Relaxed structures: P-3m1 Sb2Te(0001) on P6/mmm YCu5(0001)

4 cells of Sb2Te(0001) on 3 of YCu5(0001), with [2-1-10] along [1-100]; the film is strained by +0.2% and +0.2% in the plane and −0.1% along its normal. The learned potential PET-MAD placed the film on the substrate, for up to three pairs of terminations. DFT then relaxed up to 6 Å on each side of the interface, with the rest of the substrate held and the rest of the film rigid, and the same atoms of each slab alone.

The interface (45 Cu, 24 Sb, 12 Te and 9 Y atoms), relaxed in r2SCAN+rVV10:
90
Lattice="0 8.6514 0 -7.4923 -4.3257 0 0 0 40.32" pbc="T T F"
Cu -4.997 -2.882 6.819
Cu -2.497 -1.44 6.819
Cu -2.5 1.444 6.819
Cu -4.995 2.886 6.819
Cu 0 2.886 6.819
Cu -0.002 5.769 6.819
Y -4.998 0.001 7.048
Y -0.003 0.001 7.048
Y -2.501 4.327 7.048
Cu -6.242 -2.161 8.835
Cu -3.746 -2.162 8.834
Cu -2.498 0 8.834
Cu -6.244 2.163 8.834
Cu -3.745 2.164 8.835
Cu -1.249 2.163 8.834
Cu -4.995 4.326 8.834
Cu 0 4.326 8.834
Cu -1.247 6.49 8.835
Cu -4.994 -2.883 10.834
Cu -2.498 -1.441 10.835
Cu -7.491 1.443 10.834
Cu -2.496 1.443 10.834
Cu -4.995 2.884 10.835
Cu 0 2.884 10.835
Y -4.995 0.001 10.884
Y 0 0.001 10.884
Y -2.498 4.327 10.884
Cu -6.246 -2.161 12.836
Cu -3.757 -2.153 12.844
Cu -7.484 0 12.847
Cu -2.497 0.012 12.85
Cu -3.748 2.171 12.841
Cu -1.245 2.167 12.836
Cu -5.003 4.333 12.836
Cu -6.24 2.173 12.852
Cu -1.244 6.501 12.853
Y -2.488 4.356 14.727
Cu -2.539 -1.407 14.836
Cu -7.449 1.43 14.844
Cu -2.479 1.481 14.848
Cu -5.044 -2.894 14.853
Cu -7.479 -1.483 14.855
Y -4.989 0.023 14.866
Cu -4.986 2.931 14.856
Y -0.015 8.64 14.972
Cu -1.247 6.515 16.78
Cu -3.815 -2.089 16.859
Cu -7.404 -0.021 16.866
Cu -2.534 0.051 16.89
Cu -6.207 2.18 16.905
Cu -3.716 2.234 16.885
Cu -6.314 -2.275 16.952
Cu -1.242 2.155 16.961
Cu -5.001 4.343 16.98
Sb -2.44 4.412 17.764
Sb -4.969 0.059 18.016
Sb -0.191 8.389 18.249
Sb -4.835 -2.727 19.422
Sb -0.023 3.224 19.444
Sb -2.433 1.398 19.48
Sb -5.152 2.907 19.458
Sb -1.794 5.837 20.093
Sb -3.026 -0.665 22.327
Sb -6.756 1.49 22.326
Sb -3.003 3.684 22.297
Sb -6.785 -2.859 22.369
Sb -4.282 1.473 23.875
Sb -0.535 3.635 23.875
Sb -4.282 5.798 23.875
Sb -0.535 7.961 23.875
Te -5.532 -0.689 26.425
Te -1.786 1.474 26.425
Te -5.532 3.636 26.425
Te -1.786 5.799 26.425
Sb -6.779 -2.85 28.111
Sb -3.033 -0.687 28.111
Sb -6.779 1.476 28.111
Sb -3.033 3.639 28.111
Te -4.283 1.476 30.027
Te -0.537 3.639 30.027
Te -4.283 5.801 30.027
Te -0.537 7.964 30.027
Sb -5.525 -0.687 31.985
Sb -1.778 1.476 31.985
Sb -5.525 3.639 31.985
Sb -1.778 5.801 31.985
Te -6.778 -2.852 33.657
Te -3.032 -0.689 33.657
Te -6.778 1.474 33.657
Te -3.032 3.637 33.657

The strained slab of P-3m1 Sb2Te(0001) alone (24 Sb and 12 Te atoms), relaxed in r2SCAN+rVV10:
36
Lattice="0 8.6514 0 -7.4923 -4.3257 0 0 0 28.8" pbc="T T F"
Sb -4.243 1.643 6.793
Sb -0.497 3.806 6.793
Sb -4.243 5.969 6.793
Sb -0.497 8.132 6.793
Sb -5.494 -0.523 8.315
Sb -1.748 1.64 8.315
Sb -5.493 3.803 8.315
Sb -1.748 5.966 8.315
Sb -6.767 -2.728 10.651
Sb -3.02 -0.565 10.651
Sb -6.767 1.598 10.651
Sb -3.02 3.761 10.651
Sb -4.272 1.594 12.165
Sb -0.525 3.756 12.165
Sb -4.272 5.919 12.165
Sb -0.525 8.082 12.165
Te -5.522 -0.568 14.715
Te -1.776 1.595 14.715
Te -5.522 3.757 14.715
Te -1.776 5.92 14.715
Sb -6.769 -2.729 16.401
Sb -3.023 -0.566 16.401
Sb -6.769 1.597 16.401
Sb -3.023 3.76 16.401
Te -4.273 1.597 18.318
Te -0.527 3.76 18.318
Te -4.273 5.922 18.318
Te -0.527 8.085 18.318
Sb -5.515 -0.566 20.276
Sb -1.769 1.597 20.276
Sb -5.515 3.76 20.276
Sb -1.769 5.922 20.276
Te -6.769 -2.731 21.947
Te -3.022 -0.568 21.947
Te -6.769 1.595 21.947
Te -3.022 3.758 21.947

The interface (45 Cu, 24 Sb, 12 Te and 9 Y atoms), relaxed in r2SCAN+rVV10:
90
Lattice="0 8.6514 0 -7.4923 -4.3257 0 0 0 40.32" pbc="T T F"
Cu -6.249 -2.165 6.644
Cu -3.749 -2.163 6.646
Cu -2.502 0.002 6.646
Cu -6.246 2.163 6.646
Cu -3.752 2.161 6.644
Cu -1.251 2.163 6.646
Cu -4.999 4.327 6.646
Cu -0.004 4.327 6.646
Cu -1.254 6.487 6.644
Y -4.996 0 8.518
Y -0.001 0 8.518
Y -2.498 4.326 8.518
Cu -4.997 -2.882 8.59
Cu -7.491 -1.441 8.59
Cu -2.496 -1.441 8.59
Cu -2.499 1.444 8.59
Cu -4.994 2.885 8.59
Cu -0.002 5.77 8.59
Cu -6.245 -2.163 10.575
Cu -3.747 -2.164 10.573
Cu -2.501 0 10.573
Cu -6.244 2.162 10.573
Cu -3.747 2.163 10.575
Cu -1.249 2.162 10.573
Cu -4.998 4.326 10.573
Cu -0.003 4.326 10.573
Cu -1.25 6.489 10.575
Y -2.501 4.322 12.357
Y -7.49 -4.318 12.538
Y -5 -0.007 12.491
Cu -2.508 1.446 12.593
Cu -4.988 2.878 12.593
Cu -0.005 2.892 12.592
Cu -4.987 5.769 12.592
Cu -0.004 5.762 12.595
Cu -2.503 7.204 12.595
Cu -6.251 -2.173 14.621
Cu -3.787 -2.098 14.586
Cu -7.418 -0.001 14.585
Cu -2.49 -0.004 14.62
Cu -3.794 2.083 14.584
Cu -1.206 2.08 14.571
Cu -6.253 2.169 14.62
Cu -5.091 4.323 14.572
Cu -1.206 6.565 14.577
Y -2.503 4.32 15.84
Y -5.014 -0.03 16.371
Y -7.481 -4.301 16.559
Cu -2.496 1.595 16.648
Cu -4.866 2.964 16.648
Cu -0.163 2.953 16.647
Cu -4.857 5.663 16.648
Cu -0.157 5.704 16.656
Cu -2.478 7.043 16.656
Sb -6.212 -2.101 18.743
Sb -2.514 0.004 18.742
Sb -6.237 2.153 18.742
Sb -2.491 4.345 18.824
Sb -0.004 -0.001 20.276
Sb -3.75 2.164 20.369
Sb -0.063 4.314 20.416
Sb -3.732 6.432 20.417
Sb -1.248 2.21 22.513
Sb -4.961 4.353 22.513
Sb -1.245 6.501 22.504
Sb -4.983 0.029 22.555
Sb -6.242 -2.152 24.078
Sb -2.496 0.01 24.078
Sb -6.242 2.173 24.078
Sb -2.496 4.336 24.078
Te -3.746 -2.152 26.628
Te 0 0.011 26.628
Te -3.746 2.174 26.628
Te 0 4.337 26.628
Sb -4.994 0.013 28.314
Sb -1.248 2.176 28.314
Sb -4.994 4.339 28.314
Sb -1.248 6.502 28.314
Te -6.243 -2.15 30.231
Te -2.497 0.013 30.231
Te -6.243 2.176 30.231
Te -2.497 4.339 30.231
Sb -7.485 -4.312 32.188
Sb -3.739 -2.15 32.188
Sb -7.485 0.013 32.188
Sb -3.739 2.176 32.188
Te -4.993 0.012 33.86
Te -1.247 2.175 33.86
Te -4.993 4.337 33.86
Te -1.247 6.5 33.86

The interface (45 Cu, 24 Sb, 12 Te and 9 Y atoms), relaxed in r2SCAN+rVV10:
90
Lattice="0 8.6514 0 -7.4923 -4.3257 0 0 0 40.32" pbc="T T F"
Cu -4.997 -2.882 6.632
Cu -2.497 -1.44 6.631
Cu -2.5 1.444 6.632
Cu -4.995 2.886 6.631
Cu 0 2.886 6.631
Cu -0.002 5.769 6.632
Y -4.998 0.001 6.86
Y -0.003 0.001 6.86
Y -2.501 4.327 6.86
Cu -6.242 -2.161 8.648
Cu -3.746 -2.162 8.646
Cu -2.498 0 8.646
Cu -6.244 2.163 8.646
Cu -3.745 2.164 8.648
Cu -1.249 2.163 8.646
Cu -4.995 4.326 8.646
Cu 0 4.326 8.646
Cu -1.247 6.49 8.648
Cu -4.994 -2.883 10.647
Cu -2.498 -1.441 10.648
Cu -7.491 1.443 10.647
Cu -2.496 1.443 10.647
Cu -4.995 2.884 10.648
Cu 0 2.884 10.648
Y -4.995 0.001 10.697
Y 0 0.001 10.697
Y -2.498 4.327 10.697
Cu -6.244 -2.168 12.635
Cu -6.241 2.164 12.633
Cu -3.754 2.153 12.65
Cu -3.743 6.48 12.645
Cu -1.237 6.497 12.645
Cu -7.482 0.005 12.66
Cu -2.493 -0.002 12.652
Cu -1.252 2.16 12.671
Cu -4.998 4.316 12.653
Cu -5.013 -2.873 14.622
Cu -7.444 -1.443 14.639
Cu -2.545 1.424 14.649
Cu -7.44 1.482 14.64
Cu -5.044 2.834 14.648
Cu -2.49 7.2 14.628
Y -2.504 4.312 14.654
Y -0.009 0.018 14.84
Y -4.993 -0.022 14.894
Cu -1.259 2.181 16.612
Cu -5.064 4.31 16.595
Cu -0.002 4.339 16.601
Cu -3.705 6.428 16.602
Cu -1.193 6.54 16.636
Cu -6.206 -2.133 16.707
Cu -2.522 -0.017 16.676
Cu -3.76 2.15 16.669
Cu -6.218 2.13 16.805
Te -2.478 4.301 17.733
Te -0.218 0.281 18.171
Te -4.365 -1.409 18.889
Sb -7.118 0.55 19.063
Te -4.611 2.042 19.134
Sb -5.324 4.718 20.334
Sb -1.441 6.912 20.271
Sb -1.351 2.592 20.634
Te -2.802 4.785 22.129
Te -6.531 -1.635 22.307
Te -2.815 0.553 22.344
Te -6.619 2.678 22.337
Sb -4.071 -1.669 24.239
Sb -0.325 0.494 24.239
Sb -4.071 2.657 24.239
Sb -0.325 4.82 24.239
Te -5.32 0.497 25.927
Te -1.574 2.66 25.927
Te -5.32 4.823 25.927
Te -1.574 6.986 25.927
Sb -6.572 -1.667 28.481
Sb -2.826 0.496 28.481
Sb -6.572 2.659 28.481
Sb -2.826 4.822 28.481
Sb -4.07 -1.661 29.987
Sb -0.324 0.502 29.987
Sb -4.07 2.665 29.987
Sb -0.324 4.828 29.987
Sb -5.316 0.497 32.293
Sb -1.57 2.66 32.293
Sb -5.316 4.823 32.293
Sb -1.57 6.986 32.293
Sb -6.567 -1.665 33.799
Sb -2.821 0.498 33.799
Sb -6.567 2.661 33.799
Sb -2.821 4.824 33.799

The strained slab of P-3m1 Sb2Te(0001) alone (24 Sb and 12 Te atoms), relaxed in r2SCAN+rVV10:
36
Lattice="0 8.6514 0 -7.4923 -4.3257 0 0 0 28.8" pbc="T T F"
Te -4.077 -1.64 6.818
Te -0.331 0.523 6.818
Te -4.077 2.686 6.818
Te -0.331 4.849 6.818
Sb -5.344 0.491 8.483
Sb -1.598 2.654 8.483
Sb -5.344 4.817 8.483
Sb -1.598 6.98 8.483
Te -6.576 -1.642 10.443
Te -2.83 0.521 10.443
Te -6.576 2.684 10.443
Te -2.83 4.847 10.443
Sb -4.086 -1.659 12.394
Sb -0.34 0.504 12.394
Sb -4.086 2.667 12.394
Sb -0.34 4.83 12.394
Te -5.335 0.507 14.081
Te -1.589 2.67 14.081
Te -5.335 4.833 14.081
Te -1.589 6.996 14.081
Sb -6.587 -1.657 16.635
Sb -2.841 0.506 16.635
Sb -6.587 2.669 16.635
Sb -2.841 4.831 16.635
Sb -4.086 -1.651 18.141
Sb -0.34 0.512 18.141
Sb -4.086 2.674 18.141
Sb -0.34 4.837 18.141
Sb -5.332 0.507 20.448
Sb -1.586 2.67 20.448
Sb -5.332 4.833 20.448
Sb -1.586 6.996 20.448
Sb -6.582 -1.655 21.953
Sb -2.836 0.508 21.953
Sb -6.582 2.671 21.953
Sb -2.836 4.833 21.953
